Relaxed surfaces of LaScS2 (R-3m)

Miller indices refer to the conventional cell with roughly a = 3.8 Å, c = 19.3 Å. A slab's termination, or an adsorbate's site, needn't be the most stable one. Unless it was free, the lattice is the bulk crystal's, which may come from another functional.

A (10-14) slab (5 La, 10 S and 5 Sc atoms), relaxed in r2SCAN:
20
Lattice="3.8548 0 0 0 7.9829 0 0 0 27.0006" pbc="T T F"
S 0 4.598 7.68
S 0 0.167 7.953
La 1.927 2.396 8.054
Sc 1.927 6.332 8.192
Sc 0 0.277 10.673
La 0 4.252 10.672
S 1.927 6.462 10.66
S 1.927 2.055 10.869
S 0 0.343 13.366
Sc 1.927 2.13 13.5
La 1.927 6.121 13.5
S 0 3.917 13.635
S 1.927 2.205 16.132
La 0 0.008 16.328
Sc 0 3.984 16.327
S 1.927 5.781 16.34
Sc 1.927 5.911 18.808
La 1.927 1.864 18.946
S 0 4.093 19.048
S 0 7.645 19.32

A (10-14) slab with S4Sc2 beyond the crystal's formula (6 La, 16 S and 8 Sc atoms), relaxed in r2SCAN:
30
Lattice="7.7095 0 0 0 7.9829 0 0 0 24.2294" pbc="T T F"
S 3.818 4.645 7.82
S 0.041 4.654 7.768
S 3.817 0.18 8.031
La 1.924 2.378 7.982
S 0.034 0.183 8.08
Sc 1.927 6.376 8.231
Sc 5.782 6.41 8.19
Sc 3.868 0.264 10.692
La 3.873 4.226 10.717
La 7.69 4.236 10.656
S 1.935 6.439 10.699
S 5.78 6.441 10.651
Sc 7.706 0.258 10.772
S 1.928 2.05 10.798
S 5.787 2.045 10.842
S 7.709 0.349 13.431
S 3.849 0.353 13.387
Sc 1.931 2.14 13.458
Sc 5.769 2.135 13.538
S 7.702 3.943 13.531
La 5.764 6.155 13.513
S 3.857 3.94 13.579
La 1.947 6.146 13.573
Sc 0.001 4.006 15.998
Sc 3.855 3.972 16.039
S 1.893 2.216 16.15
La 0.004 0.02 16.247
S 5.82 2.219 16.199
S 5.819 5.736 16.409
S 1.887 5.727 16.461

A (10-14) slab with S4Sc2 beyond the crystal's formula (6 La, 16 S and 8 Sc atoms), relaxed in r2SCAN:
30
Lattice="3.8548 0 0 0 15.9657 0 0 0 27.0006" pbc="T T F"
S 0 12.892 7.842
Sc 1.927 14.575 8.149
S 0 0.315 8.215
S 1.927 6.419 10.496
La 0 12.077 10.49
Sc 0 0.326 10.711
S 1.927 14.387 10.65
S 1.927 2.097 10.837
La 0 4.242 10.797
S 1.927 9.898 10.79
Sc 0 8.128 11.059
S 0 0.335 13.373
S 0 11.905 13.435
Sc 1.927 2.13 13.5
La 1.927 6.129 13.468
Sc 1.927 10.113 13.5
La 1.927 14.097 13.532
S 0 3.925 13.627
S 0 8.321 13.566
Sc 0 12.098 15.942
La 0 0.018 16.204
S 1.927 2.163 16.163
S 1.927 10.328 16.211
Sc 0 3.934 16.29
S 1.927 5.839 16.35
La 0 8.148 16.51
S 1.927 13.807 16.504
S 0 3.946 18.785
Sc 1.927 5.651 18.851
S 0 7.334 19.159
